Relaxed structures: amorphous SiO2/HfO2 with an oxide layer of 50% Ac and 50% Tm

Each slab has the added oxide between SiO2 below and HfO2 above. Learned potentials melted, quenched and relaxed it. DFT then relaxed only its middle, for up to 12 steps.

A slab (Ac4Hf24O108Si24Tm4), relaxed in r2SCAN:
164
Lattice="10.5 0 0 0 10.5 0 0 0 30" pbc="T T F"
O 2.996 5.014 5.423
O 5.366 3.873 5.824
O 5.246 6.572 5.763
Si 4.455 5.193 6.126
O 0.257 4.085 6.387
O 7.318 8.254 6.358
Si 1.819 4.564 6.49
O 7.016 1.911 6.562
O 10.146 8.079 6.712
Si 5.887 7.631 6.848
O 3.101 0.407 6.944
O 2.465 3.141 7.011
Si 5.922 2.995 7.084
O 4.772 8.794 7.101
O 1.563 6.036 7.154
Si 8.675 8.676 7.196
O 8.685 10.321 7.245
O 2.119 8.527 7.53
Si 8.118 1.306 7.596
Si 0.922 7.451 7.593
Si 3.167 1.871 7.692
O 9.255 2.443 7.707
Si 3.418 9.474 7.677
O 4.739 2.2 7.84
Si 10.026 3.853 7.841
O 4.248 5.209 7.784
O 6.521 4.073 8.175
O 9.201 5.213 8.241
O 6.17 6.789 8.222
O 8.483 7.932 8.621
Si 5.619 5.339 8.694
O 7.323 1.287 9.011
O 0.644 3.569 8.995
O 2.486 1.594 9.147
Si 9.276 6.598 9.14
O 0.328 7.123 9.086
O 3.622 9.763 9.28
Si 2.743 0.311 10.123
O 5.303 5.12 10.223
Si 8.116 1.777 10.36
O 9.048 3.135 10.353
O 1.257 10.181 10.414
O 9.187 0.542 10.484
Si 0.165 3.47 10.571
O 8.68 6.31 10.634
Si 0.133 0.559 11.159
O 0.735 2.075 11.3
O 3.565 6.88 11.293
Si 4.931 6.098 11.445
O 3.479 0.538 11.536
O 0.645 4.665 11.501
O 7.116 2.016 11.616
O 6.308 6.938 11.725
Si 7.756 6.136 11.969
O 7.528 4.561 12.307
Tm 1.908 6.263 12.469
O 4.503 2.636 12.647
O 10.424 10.494 12.652
Si 7.689 3.018 12.805
O 4.862 5.19 12.787
Si 3.982 1.106 12.968
O 0.342 7.728 13.03
O 9.137 2.524 13.181
O 8.241 6.842 13.32
Si 4.1 3.959 13.463
Si 0.105 9.225 13.606
O 2.545 4.363 13.652
O 4.93 0.129 13.828
O 2.823 1.389 14.055
Ac 0.761 2.619 14.118
O 3.048 7.013 14.136
O 6.859 2.805 14.235
Ac 5.088 8.173 14.314
O 1.38 9.662 14.49
O 9.333 9.073 14.635
O 10.127 4.964 14.662
Hf 9.611 6.893 14.76
O 4.654 3.921 15.025
Si 6.06 3.271 15.552
O 0.926 7.381 15.864
Si 1.565 8.881 15.912
Tm 3.715 0.704 15.984
O 5.2 6.54 15.976
Ac 2.951 5.71 16.113
O 9.633 2.388 16.198
O 3.135 9.076 16.235
Ac 8.22 0.212 16.261
O 8.503 6.318 16.305
Hf 9.195 4.342 16.371
O 5.988 9.638 16.444
O 5.571 2.011 16.46
O 7.015 4.141 16.54
O 2.144 2.023 16.628
O 0.636 9.709 16.957
O 0.656 4.761 17.062
Tm 6.59 6.301 17.476
Tm 0.611 2.344 18.005
O 7.565 8.184 18.076
O 4.45 4.012 18.326
O 4.3 0.529 18.387
O 9.496 0.552 18.43
O 6.94 0.751 18.435
O 9.271 4.184 18.441
O 4.921 7.607 18.533
Hf 5.91 9.387 18.464
Hf 5.443 2.259 18.586
O 10.183 7.57 18.831
Hf 0.443 5.594 18.884
Hf 0.418 9.554 18.92
O 2.389 6.176 19.025
O 1.428 0.87 19.365
O 1.43 3.837 19.51
O 7.329 5.933 19.611
O 2.18 9 19.707
O 6.872 2.741 19.904
Hf 8.386 7.706 19.925
Hf 8.281 0.721 20.04
Hf 3.306 4.246 19.953
Hf 3.605 7.553 19.986
Hf 3.159 0.386 20.082
Hf 8.254 4.163 20.16
O 7.179 9.385 20.198
O 4.139 2.311 20.361
O 4.529 9.383 20.534
O 9.656 9.506 20.546
O 9.437 2.382 20.564
O 9.742 5.73 20.584
O 4.398 5.803 20.641
O 3.204 0.623 22.204
O 8.455 0.623 22.193
O 3.205 4.101 22.202
O 8.456 4.1 22.194
O 3.218 7.611 22.199
O 8.469 7.611 22.189
O 0.485 0.613 22.399
O 5.733 0.613 22.398
O 0.486 4.107 22.4
O 5.734 4.107 22.398
O 0.496 7.61 22.39
O 5.744 7.611 22.387
Hf 4.617 2.361 22.69
Hf 9.869 2.359 22.683
Hf 4.629 5.859 22.68
Hf 9.882 5.858 22.676
Hf 4.629 9.361 22.682
Hf 9.881 9.36 22.674
Hf 1.959 0.611 23.79
Hf 7.212 0.612 23.782
Hf 1.961 4.106 23.789
Hf 7.212 4.106 23.782
Hf 1.967 7.609 23.783
Hf 7.219 7.609 23.774
O 8.513 5.859 24.145
O 8.514 9.363 24.143
O 0.811 2.359 24.212
O 3.255 2.362 24.171
O 6.064 2.361 24.211
O 8.506 2.361 24.162
O 0.822 5.863 24.207
O 3.263 5.859 24.153
O 6.074 5.864 24.203
O 0.821 9.356 24.206
O 3.263 9.362 24.154
O 6.075 9.358 24.204

A slab (Ac4Hf24O108Si24Tm4), relaxed in r2SCAN:
164
Lattice="10.5 0 0 0 10.5 0 0 0 29" pbc="T T F"
O 10.183 8.895 5.047
O 0.717 1.18 5.27
O 9.416 6.224 5.318
O 10.373 3.712 5.396
O 7.665 4.291 5.668
Si 0.645 10.102 5.742
O 4.187 0.811 5.765
O 5.076 3.48 5.81
Si 9.2 7.764 5.813
O 2.51 2.918 5.947
O 7.568 8.087 5.867
O 2.205 9.547 5.898
Si 9.216 4.729 5.972
Si 0.905 2.618 6.073
O 4.89 8.663 6.22
Si 3.995 2.358 6.339
Si 6.223 4.49 6.416
O 5.842 6.102 6.377
Si 3.746 9.859 6.439
Si 6.169 7.696 6.676
O 10.27 10.38 7.076
O 9.73 7.758 7.348
O 9.373 4.705 7.602
O 0.59 2.769 7.693
O 6.368 3.982 7.944
O 4.166 2.169 7.959
Si 9.988 9.17 8.089
O 3.679 10.112 8.059
O 6.127 0.39 8.241
O 6.428 7.874 8.299
Si 10.389 3.931 8.615
Si 4.596 0.791 8.722
O 0.977 9.071 8.71
O 8.571 9.499 8.767
Si 7.237 10.246 9.239
Si 6.084 4.393 9.508
O 9.612 2.855 9.587
O 0.647 4.926 9.633
O 5.762 5.933 9.596
Si 6.064 7.557 9.985
O 7.685 1.078 10.121
Si 1.295 9.408 10.232
O 4.64 0.936 10.303
O 4.94 3.532 10.326
O 7.402 3.878 10.334
O 4.569 8.071 10.408
O 6.688 9.273 10.407
O 1.94 0.382 10.486
Si 8.319 2.572 10.46
O 2.166 8.253 10.899
O 10.416 9.316 11.059
Si 4.83 2.252 11.302
Si 0.69 5.213 11.265
O 6.709 7.053 11.474
O 10.237 6.548 11.592
Si 3.602 8.352 11.618
O 2.199 5.603 11.661
Si 2.646 0.697 11.92
O 3.364 2.141 12.034
O 8.613 2.191 12.004
O 0.277 3.865 12.083
Si 10.159 8.111 12.151
Tm 7.364 0.218 12.34
O 3.566 9.881 12.339
O 5.964 1.89 12.368
O 8.6 8.562 12.371
Si 7.281 7.716 12.823
O 3.643 7.389 12.919
Hf 10.375 2.046 12.97
O 1.506 0.807 13.066
Si 2.92 5.879 13.103
O 4.004 4.728 13.371
O 0.471 8.245 13.511
O 6.392 8.895 13.529
O 9.047 0.466 13.784
O 7.732 6.62 13.91
O 1.894 5.97 14.336
Ac 6.201 4.751 14.42
O 0.058 2.745 14.678
Ac 2.488 9.325 14.869
Ac 10.008 6.531 15.223
Ac 2.626 3.401 15.306
Si 9.191 10.326 15.315
O 8.358 8.923 15.527
O 5.33 6.729 15.699
O 0.273 10.17 15.687
O 4.783 9.635 15.826
Hf 6.322 8.402 15.854
O 4.729 4.064 15.993
O 8.304 4.812 16.049
O 2.855 0.971 16.346
O 8.439 0.964 16.273
O 0.714 4.612 16.34
Tm 9.512 3.087 16.431
Tm 4.629 5.535 17.545
O 2.709 9.141 17.52
Hf 4.249 0.062 17.666
O 6.418 9.766 17.717
Tm 1.06 0.049 17.832
O 2.835 4.025 17.812
O 9.911 6.764 17.795
O 6.725 7.159 17.766
O 2.652 6.582 17.868
O 6.429 4.366 17.999
O 9.679 9.466 17.989
O 10.009 1.665 18.18
O 9.703 4.314 18.217
Hf 8.054 5.527 18.248
Hf 8.172 0.148 18.294
Hf 1.152 5.232 18.252
O 5.029 1.691 18.761
O 2.507 1.026 19.072
Hf 2.808 7.98 19.323
Hf 3.014 2.877 19.43
Hf 9.847 8.04 19.441
O 4.481 9.301 19.376
Hf 6.245 8.185 19.458
Hf 9.645 2.965 19.649
Hf 6.23 3.121 19.559
O 1.102 9.111 19.622
O 1.129 3.658 19.735
O 7.994 1.496 19.839
O 4.666 6.777 19.782
O 8.015 9.227 19.802
O 8.005 4.101 19.933
O 1.028 6.532 19.931
O 8.145 6.679 19.931
O 4.572 4.021 19.991
O 2.848 2.44 21.583
O 6.348 2.437 21.583
O 9.854 2.442 21.584
O 2.847 7.689 21.581
O 6.351 7.686 21.579
O 9.859 7.692 21.582
O 2.845 5.162 21.779
O 6.347 5.16 21.776
O 9.848 5.162 21.776
O 2.849 10.412 21.782
O 6.348 10.41 21.776
O 9.85 10.412 21.781
Hf 1.099 1.028 22.069
Hf 4.598 1.026 22.068
Hf 8.098 1.024 22.068
Hf 1.097 6.279 22.065
Hf 4.596 6.274 22.061
Hf 8.097 6.274 22.064
Hf 2.844 3.689 23.168
Hf 6.345 3.688 23.168
Hf 9.848 3.691 23.168
Hf 2.849 8.938 23.168
Hf 6.348 8.936 23.166
Hf 9.851 8.94 23.17
O 1.098 2.398 23.541
O 4.596 2.393 23.541
O 8.094 2.393 23.539
O 1.098 7.646 23.542
O 4.599 7.641 23.535
O 8.099 7.643 23.535
O 1.094 4.84 23.595
O 4.596 4.834 23.589
O 8.096 4.835 23.59
O 1.1 10.088 23.598
O 4.6 10.083 23.593
O 8.097 10.084 23.594

A slab (Ac4Hf24O108Si24Tm4), relaxed in r2SCAN:
164
Lattice="10.5 0 0 0 10.5 0 0 0 30" pbc="T T F"
O 1.71 0.561 5.491
O 2.025 3.406 5.618
O 8.828 3.955 5.929
O 2.77 6.049 5.881
O 9.518 6.581 5.871
O 4.935 7.755 5.994
O 2.35 8.626 5.999
O 10.242 9.147 5.965
Si 1.447 2 6.212
O 10.325 1.927 6.334
Si 1.227 9.735 6.334
O 7.623 1.511 6.439
Si 3.375 7.465 6.449
O 7.717 8.217 6.545
Si 2.111 4.739 6.594
Si 8.882 2.516 6.706
Si 9.522 5.212 6.713
Si 9.323 7.994 6.653
Si 6.15 8.318 6.965
O 0.576 4.932 7.093
O 5.924 9.937 7.057
Si 6.875 0.625 7.605
O 2.175 1.933 7.669
O 3.033 4.495 7.89
O 1.116 10.161 7.924
O 8.635 5.38 8.081
O 3.365 7.484 8.074
O 9.944 7.774 8.159
O 8.842 2.826 8.304
O 5.944 7.46 8.345
O 8.086 10.448 8.451
O 5.98 1.523 8.598
Si 1.67 0.915 8.821
Si 8.258 4.146 9.056
Si 4.543 7.228 9.164
O 6.67 3.954 9.279
Si 3.466 4.412 9.429
O 2.959 0.244 9.58
Si 5.855 2.662 9.717
O 4.323 3.08 9.761
O 4.353 5.724 9.768
Si 9.907 7.901 9.78
O 1.015 1.846 10.025
Si 8.588 10.429 10.02
O 9.921 9.526 10.077
O 0.603 7.104 10.424
O 4.316 8.207 10.368
O 2.224 4.18 10.455
O 8.472 7.398 10.508
O 8.746 3.967 10.628
O 8.886 1.37 10.665
O 7.478 9.736 10.98
Si 3.068 0.204 11.177
O 6.534 2.336 11.177
Si 1.74 2.781 11.211
Si 8.184 2.609 11.42
O 2.948 1.749 11.739
Si 7.772 8.294 11.713
O 4.575 10.207 11.712
O 1.993 9.71 11.842
Si 4.758 8.55 11.858
O 6.21 7.923 12.168
O 1.06 3.375 12.532
Ac 0.597 6.148 12.544
O 8.446 2.728 12.977
O 3.669 8.055 12.954
O 8.714 8.233 12.994
Si 2.37 9.116 13.359
Ac 4.955 1.24 13.783
O 1.13 8.252 13.912
O 7.622 0.444 14.02
O 2.986 10.318 14.177
O 9.76 5.088 14.306
Si 7.953 1.996 14.393
O 2.429 5.702 14.368
O 3.945 3.373 14.575
Tm 1.899 3.633 14.626
Tm 4.596 5.516 14.775
O 6.6 2.712 14.886
O 6.995 5.848 14.922
Tm 8.855 9.366 14.868
Si 8.585 5.559 15.282
O 9.107 2.042 15.491
O 8.922 7.136 15.756
O 1.236 1.962 15.897
O 4.983 7.693 15.874
O 4.949 0.427 16.045
Ac 1.072 7.183 16.335
Hf 6.868 7.315 16.485
O 7.399 9.207 16.499
O 10.206 9.776 16.481
O 1.214 4.487 16.664
O 8.652 4.642 16.658
O 4.878 5.059 16.695
O 2.383 9.215 16.662
Hf 10.181 3.14 16.794
Hf 4.305 9.302 16.907
Hf 1.341 0.421 17.118
Ac 5.139 2.576 17.08
O 10.287 1.444 18.119
Tm 8.542 10.438 18.059
O 2.922 1.192 18.151
O 7.001 1.455 18.203
O 6.819 6.444 18.213
O 2.956 6.465 18.296
O 10.421 6.401 18.39
O 10.118 3.918 18.655
Hf 4.906 5.476 18.709
O 4.419 8.823 18.792
O 3.554 3.893 18.901
Hf 1.536 4.998 18.904
O 6.35 4.028 19.01
Hf 8.344 5.09 18.984
O 8.937 8.88 19.258
O 1.431 8.732 19.484
Hf 3.019 2.146 19.988
Hf 6.876 2.255 20.047
Hf 10.233 7.71 19.992
Hf 3.112 7.784 19.963
Hf 10.201 2.357 20.101
O 1.45 3.522 20.228
O 8.44 3.565 20.306
O 8.532 1.038 20.392
O 4.943 1.541 20.368
O 4.666 6.36 20.436
O 1.358 1.065 20.502
O 1.527 6.289 20.488
O 8.696 6.266 20.45
O 3.193 2.302 22.141
O 6.693 2.309 22.146
O 10.187 2.305 22.135
O 3.201 7.55 22.136
O 6.708 7.557 22.14
O 10.192 7.551 22.131
O 3.198 5.023 22.337
O 6.697 5.029 22.343
O 10.197 5.023 22.332
O 3.2 10.275 22.328
O 6.698 10.279 22.335
O 10.194 10.278 22.325
Hf 1.446 0.89 22.614
Hf 4.948 0.893 22.627
Hf 8.446 0.897 22.62
Hf 1.447 6.136 22.618
Hf 4.948 6.141 22.625
Hf 8.45 6.144 22.622
Hf 3.194 3.552 23.728
Hf 6.695 3.559 23.733
Hf 10.193 3.553 23.724
Hf 3.199 8.804 23.719
Hf 6.703 8.806 23.725
Hf 10.198 8.805 23.715
O 1.438 2.256 24.089
O 4.941 2.259 24.102
O 8.446 2.263 24.098
O 1.447 7.508 24.084
O 4.953 7.509 24.095
O 8.457 7.513 24.097
O 1.449 9.95 24.139
O 4.948 9.95 24.149
O 8.451 9.957 24.146
O 1.445 4.699 24.152
O 4.942 4.702 24.157
O 8.447 4.707 24.153

A slab (Ac4Hf24O108Si24Tm4), relaxed in r2SCAN:
164
Lattice="10.5 0 0 0 10.5 0 0 0 30" pbc="T T F"
O 8.546 9.016 5.373
O 9.991 1.163 5.57
O 8.214 6.169 5.603
O 1.482 3.083 5.999
O 9.409 3.753 6.016
Si 7.879 7.685 6.137
Si 9.007 10.452 6.125
O 6.736 4.058 6.199
O 7.59 0.715 6.342
O 2.165 5.665 6.282
O 6.249 7.796 6.292
Si 10.462 2.546 6.36
Si 8.198 4.75 6.446
O 4.088 3.887 6.619
O 3.49 7.952 6.586
Si 2.477 4.132 6.767
O 5.176 10.099 6.808
Si 4.969 8.501 7.03
Si 5.566 3.624 7.248
Si 2.273 7.023 7.18
O 0.841 7.789 7.23
Si 6.334 0.602 7.36
O 9.816 9.944 7.45
O 5.664 2.043 7.56
O 8.616 7.689 7.575
O 10.492 2.224 7.942
Si 10.016 8.405 7.951
O 8.33 4.993 8.063
O 2.137 4.033 8.352
O 5.89 4.426 8.647
O 4.992 8.235 8.619
O 6.987 0.029 8.725
O 2.608 6.528 8.706
Si 1.114 2.885 8.961
Si 7.31 4.896 9.327
O 2.011 1.665 9.533
O 10.317 8.255 9.544
O 6.844 6.438 9.83
Si 5.506 7.408 9.956
O 0.31 3.685 10.111
Si 7.415 0.357 10.282
Si 2.653 6.436 10.28
O 8.387 1.716 10.365
O 4.269 6.478 10.586
O 7.884 4.229 10.657
O 8.367 9.664 10.744
O 1.939 7.755 10.927
Si 0.597 8.707 10.886
Si 2.047 0.978 11.003
O 0.891 10.283 10.986
O 6.102 0.662 11.117
O 2.233 5.101 11.087
O 5.805 8.352 11.213
Si 8.41 2.888 11.438
O 3.324 0.324 11.603
Si 0.821 3.758 11.675
O 1.626 2.292 11.953
Tm 7.787 8.237 12.082
O 9.797 3.17 12.236
O 10.271 8.25 12.283
O 4.857 3.375 12.54
Tm 5.033 10.004 12.483
O 7.479 2.623 12.765
O 1.103 4.532 13.123
Ac 3.685 5.309 13.139
Si 6.228 3.461 13.304
O 7.032 9.729 13.269
O 6.58 5.061 13.493
O 1.828 9.158 13.719
O 4.231 8.088 13.801
Si 0.235 8.869 13.776
O 9.909 10.185 14.08
O 7.749 7.371 14.175
Ac 0.49 1.967 14.335
O 9.098 5.136 14.412
Si 7.634 5.821 14.578
O 2.262 6.614 14.641
Si 2.842 8.155 14.565
O 3.095 2.473 14.799
O 5.882 2.886 14.868
Hf 0.411 5.629 14.937
O 4.919 0.354 15.007
O 0.05 7.788 14.993
Si 4.553 1.902 15.192
Ac 7.681 9.885 15.38
O 1.135 3.98 15.664
O 7.022 5.479 16.011
O 2.631 8.696 16.125
O 9.198 1.307 16.198
O 3.97 4.772 16.729
O 4.505 2.149 16.844
O 1.541 1.424 16.906
Hf 2.602 3.388 16.887
Tm 5.874 4.072 16.917
O 0.045 6.213 16.997
Hf 0.87 8.056 17.099
O 9.615 9.175 17.072
Ac 3.678 10.45 17.569
Hf 10.276 0.716 17.658
O 1.15 4.053 18.185
O 6.859 9.625 18.159
O 1.428 9.734 18.341
O 2.165 6.805 18.413
O 7.625 6.658 18.55
Hf 8.466 8.498 18.724
O 6.511 3.141 18.846
O 9.913 2.161 19.046
Hf 0.397 5.751 18.983
O 3.144 2.939 19.071
O 10.36 7.727 19.243
O 9.502 10.165 19.471
O 4.692 0.967 19.697
O 4.821 5.148 19.835
O 4.925 7.846 19.799
Hf 1.169 3.048 19.925
Hf 8.291 3.011 20.015
Hf 3.324 6.626 20.014
Hf 4.837 2.919 20.052
O 9.968 4.363 20.112
Hf 6.487 6.441 20.082
Hf 0.752 9.669 20.247
Tm 6.118 10.018 20.164
O 1.545 1.087 20.554
O 2.004 4.951 20.552
O 7.458 8.263 20.602
O 7.368 1.323 20.657
O 7.379 4.709 20.696
O 2.152 8.241 20.678
O 3.631 2.977 22.245
O 3.633 6.476 22.243
O 3.632 9.973 22.243
O 8.881 2.978 22.252
O 8.883 6.474 22.25
O 8.884 9.975 22.252
O 1.103 2.98 22.44
O 6.355 2.981 22.443
O 1.105 6.479 22.442
O 6.357 6.481 22.445
O 1.104 9.98 22.443
O 6.356 9.982 22.442
Hf 2.218 1.231 22.727
Hf 7.47 1.231 22.735
Hf 2.219 4.73 22.728
Hf 7.471 4.731 22.737
Hf 2.22 8.23 22.728
Hf 7.472 8.231 22.736
Hf 4.883 2.98 23.829
Hf 10.136 2.979 23.834
Hf 4.883 6.48 23.83
Hf 10.136 6.479 23.834
Hf 4.883 9.979 23.828
Hf 10.136 9.979 23.835
O 3.589 1.228 24.198
O 8.84 1.231 24.208
O 3.591 4.731 24.2
O 8.841 4.731 24.21
O 3.59 8.228 24.201
O 8.842 8.227 24.209
O 0.782 1.231 24.256
O 6.03 1.23 24.256
O 0.783 4.729 24.255
O 6.03 4.729 24.257
O 0.782 8.231 24.255
O 6.03 8.232 24.256

A slab (Ac4Hf24O108Si24Tm4), relaxed in r2SCAN:
164
Lattice="10.5 0 0 0 10.5 0 0 0 30" pbc="T T F"
O 1.194 2.421 5.412
O 9.444 0.815 5.771
O 3.773 2.955 5.837
O 1.853 4.984 5.794
O 1.628 7.661 5.889
O 5.391 8.342 6.046
Si 2.246 3.444 6.13
O 3.962 6.274 6.116
O 7.312 9.922 6.07
O 5.031 0.62 6.186
Si 0.433 1.247 6.234
O 1.341 10.381 6.191
O 9.752 8.802 6.36
Si 2.404 6.354 6.484
O 6.418 5.698 6.617
Si 0.856 8.887 6.628
Si 8.786 10.09 6.623
Si 4.861 2.137 6.744
Si 5.823 9.786 6.659
O 6.269 3.005 6.756
Si 5.295 6.881 6.759
Si 6.443 4.4 7.609
O 0.125 1.775 7.737
O 2.088 3.343 7.728
O 2.34 6.485 8.114
O 1.108 8.76 8.226
O 8.699 10.322 8.239
O 4.353 1.982 8.295
O 5.719 9.681 8.288
O 5.27 7.155 8.361
O 5.158 4.375 8.604
O 7.704 4.504 8.64
Si 0.986 2.712 8.717
Si 1.553 7.498 9.127
Si 5.941 8.342 9.217
Si 4.599 3.119 9.407
O 0.121 3.906 9.364
O 7.521 8.397 9.626
Si 8.9 4.028 9.731
O 1.409 1.668 9.842
O 0.393 6.637 9.813
Si 8.249 9.887 9.757
O 3.238 3.648 10.058
O 7.107 0.436 10.195
O 2.473 8.044 10.352
O 5.656 2.631 10.502
O 8.317 2.702 10.46
O 3.336 0.095 10.634
O 5.041 8.553 10.557
Si 6.993 1.848 10.944
O 9.157 5.123 10.911
O 9.35 9.898 10.969
Si 2.118 1.037 11.107
Si 0.181 5.694 11.118
Si 3.584 9.031 11.086
O 1.369 4.648 11.531
Si 2.775 3.859 11.582
O 1.111 0.186 12.033
O 2.594 2.29 12.072
O 3.936 4.642 12.338
O 0.155 6.634 12.416
Si 10.034 10.309 12.444
O 6.847 1.598 12.515
O 3.241 8.993 12.654
O 5.032 7 13.112
O 9.502 1.018 13.319
Tm 1.665 7.797 13.418
O 10.235 9.011 13.421
O 5.926 9.788 13.55
Si 4.301 5.612 13.614
Si 6.1 0.909 13.809
Tm 9.142 6.916 13.974
O 4.701 1.667 14.129
O 2.752 5.989 14.141
Si 5.704 8.223 14.092
O 7.203 7.609 14.376
Ac 2.447 1.169 14.522
O 1.146 3.109 14.481
O 9.541 4.959 14.622
O 5.205 4.789 14.653
O 6.955 1.422 15.085
Hf 1.04 5.019 15.053
Ac 9.106 2.538 15.194
O 0.48 7.212 15.154
O 4.825 8.148 15.428
Tm 5.413 2.812 16.116
O 1.446 0.212 16.485
Ac 5.905 6.286 16.58
Ac 10.074 9.169 16.66
O 3.78 1.527 16.84
O 1.247 4.537 16.827
O 7.464 3.925 16.906
O 8.705 0.712 17.026
O 4.457 4.304 17.158
O 8.272 7.641 17.291
Hf 2.63 0.616 18.095
Tm 2.749 4.38 18.309
O 6.31 2.318 18.623
O 4.185 6.462 18.575
O 3.763 9.424 18.6
Hf 7.686 0.717 18.682
O 1.179 9.197 18.669
O 1.645 2.335 18.76
O 1.538 6.182 18.838
O 6.466 9.489 18.759
Hf 7.727 3.986 18.88
O 6.868 5.939 18.957
Hf 2.762 7.779 19.195
Hf 7.803 7.911 19.163
O 8.97 9.74 19.304
O 9.573 4.558 19.444
O 8.871 2.168 19.502
O 3.966 0.939 20.019
O 4.14 4.192 20.135
Hf 0.259 2.547 20.183
O 9.442 7.471 20.226
Hf 0.243 5.913 20.287
Hf 5.245 5.986 20.277
Hf 5.097 9.631 20.252
Hf 5.189 2.478 20.358
Hf 0.101 9.324 20.351
O 0.893 0.679 20.748
O 6.648 4.113 20.739
O 4.056 7.806 20.698
O 6.503 0.708 20.782
O 1.278 4.189 20.825
O 6.535 7.741 20.795
O 1.398 7.76 20.844
O 0.11 2.46 22.439
O 5.36 2.459 22.44
O 0.109 5.962 22.438
O 5.359 5.962 22.439
O 0.109 9.462 22.437
O 5.359 9.46 22.438
O 2.638 2.453 22.635
O 7.888 2.454 22.636
O 2.638 5.952 22.634
O 7.888 5.952 22.637
O 2.638 9.453 22.634
O 7.888 9.453 22.634
Hf 1.524 0.703 22.924
Hf 6.774 0.703 22.922
Hf 1.525 4.203 22.923
Hf 6.775 4.205 22.924
Hf 1.525 7.703 22.921
Hf 6.775 7.703 22.923
Hf 4.111 2.452 24.025
Hf 9.361 2.454 24.024
Hf 4.11 5.952 24.024
Hf 9.361 5.953 24.023
Hf 4.111 9.452 24.023
Hf 9.361 9.453 24.023
O 0.156 0.708 24.396
O 2.966 0.702 24.449
O 5.406 0.705 24.395
O 8.216 0.703 24.447
O 0.156 4.208 24.393
O 2.965 4.202 24.449
O 5.405 4.207 24.396
O 0.156 7.708 24.394
O 2.965 7.702 24.447
O 5.406 7.708 24.396
O 8.216 7.703 24.448
O 8.216 4.203 24.451

A slab (Ac4Hf24O108Si24Tm4), relaxed in r2SCAN:
164
Lattice="10.5 0 0 0 10.5 0 0 0 30" pbc="T T F"
O 4.05 3.231 5.437
O 6.595 4.036 5.51
O 1.349 4.02 5.69
O 7.47 6.649 5.7
O 6.12 1.372 5.847
O 3.249 5.728 5.92
O 5.039 7.69 5.855
Si 5.555 2.891 6.022
O 9.084 4.483 6.108
O 6.96 9.418 6.057
Si 2.902 4.169 6.17
Si 7.578 5.099 6.274
Si 6.583 7.89 6.337
O 8.576 0.774 6.528
Si 0.034 3.964 6.674
Si 3.808 7.034 6.684
Si 7.029 0.372 6.783
O 2.605 8.134 6.794
O 0.534 10.145 7.026
O 0.008 2.388 7.062
Si 9.966 0.881 7.338
O 5.448 2.96 7.628
Si 1.488 8.949 7.68
O 2.979 3.756 7.761
O 6.995 5.216 7.809
O 0.316 5.029 7.866
O 6.71 7.757 7.961
O 4.504 6.445 8.058
O 0.514 7.755 8.236
O 6.599 0.377 8.407
Si 6.077 6.374 8.528
Si 4.164 3.02 8.585
O 2.411 9.719 8.765
O 9.461 0.794 8.868
Si 0.559 6.25 8.877
O 3.743 1.508 8.994
O 1.283 1.569 9.291
Si 2.607 0.622 9.623
O 1.956 6.098 9.706
Si 10.313 1.685 9.934
O 4.675 3.7 9.932
Si 6.19 0.033 9.954
O 9.737 3.202 9.995
O 9.939 5.99 10.03
O 6.029 5.962 10.101
O 4.528 10.232 10.115
O 3.838 7.709 10.329
O 6.338 8.968 10.718
O 6.792 1.099 10.939
Si 9.733 4.55 10.891
Si 5.2 4.814 10.937
Si 2.897 6.539 10.929
Si 4.71 8.883 11.001
O 2.527 0.732 11.251
O 10.377 1.077 11.455
O 8.272 4.977 11.48
O 3.843 5.423 11.557
O 0.214 4.513 12.123
Si 1.237 0.563 12.224
O 5.974 4.198 12.216
O 1.16 9.372 12.237
O 2.133 7.058 12.311
O 4.02 8.977 12.479
Ac 9.654 7.164 12.716
Si 7.416 4.698 12.872
Tm 7.034 1.49 13.007
Si 2.496 8.609 12.962
O 8.038 3.39 13.594
O 7.418 6.132 13.633
O 1.401 1.15 13.704
O 8.062 10.414 13.823
O 5.386 0.855 14.013
Ac 0.198 3.341 14.45
O 2.383 4.121 14.416
O 0.121 5.992 14.445
O 9.845 8.678 14.523
O 2.365 8.577 14.576
Tm 2.4 6.194 14.742
Si 8.946 9.954 15.08
O 4.419 5.888 15.393
Tm 6.117 7.028 15.547
Si 5.216 0.463 15.567
O 9.922 0.645 15.569
Tm 1.597 0.206 15.738
O 3.675 0.813 15.898
Ac 4.032 3.407 15.921
O 5.636 9.429 16.021
O 6.147 1.715 16.291
O 8.15 9.131 16.308
O 7.603 5.827 16.48
Ac 9.887 7.181 16.494
O 1.526 2.261 16.692
O 1.642 5.798 16.682
O 1.058 9.084 17.023
O 5.808 7.28 17.796
Hf 6.641 9.239 17.877
O 5.706 3.953 18.104
O 5.394 0.389 18.223
Hf 6.693 2.079 18.251
O 3.163 3.869 18.336
O 7.952 0.387 18.415
O 8.216 3.692 18.37
Hf 7.092 5.595 18.389
O 3.124 7.419 18.512
O 8.219 7.506 18.493
Hf 1.998 5.645 18.587
O 2.582 0.359 18.663
Hf 1.754 2.307 18.652
Hf 1.765 8.951 18.818
O 0.534 7.024 18.974
O 0.693 4.187 19.162
O 0.015 1.803 19.479
O 5.584 9.078 19.809
Hf 4.282 0.363 19.914
Hf 9.428 3.659 19.934
Hf 4.504 3.918 19.932
O 0.124 9.344 19.899
Hf 9.204 0.342 19.986
O 5.538 2.139 19.963
O 5.68 5.679 20.008
Hf 4.56 7.396 19.95
Hf 9.405 7.567 20.044
O 8.562 5.581 20.275
O 3.034 2.212 20.412
O 3.104 5.572 20.422
O 8.214 2.1 20.518
O 3.107 9.093 20.494
O 8.204 9.128 20.545
O 4.238 0.372 22.113
O 9.486 0.373 22.106
O 4.235 3.868 22.114
O 9.484 3.869 22.108
O 4.233 7.366 22.107
O 9.482 7.368 22.102
O 1.708 0.371 22.307
O 6.955 0.367 22.304
O 1.705 3.869 22.308
O 6.954 3.866 22.306
O 1.701 7.369 22.297
O 6.952 7.368 22.296
Hf 2.821 2.121 22.598
Hf 8.07 2.118 22.591
Hf 2.818 5.621 22.591
Hf 8.069 5.618 22.585
Hf 2.819 9.118 22.589
Hf 8.069 9.118 22.583
Hf 0.232 0.368 23.694
Hf 5.483 0.365 23.698
Hf 0.23 3.869 23.697
Hf 5.482 3.867 23.699
Hf 0.23 7.368 23.689
Hf 5.482 7.366 23.691
O 1.375 2.119 24.121
O 4.184 2.121 24.077
O 6.627 2.115 24.117
O 9.433 2.121 24.068
O 1.374 5.621 24.115
O 4.183 5.621 24.069
O 6.627 5.619 24.113
O 9.431 5.624 24.064
O 1.376 9.116 24.113
O 4.185 9.117 24.064
O 6.628 9.114 24.113
O 9.434 9.119 24.059
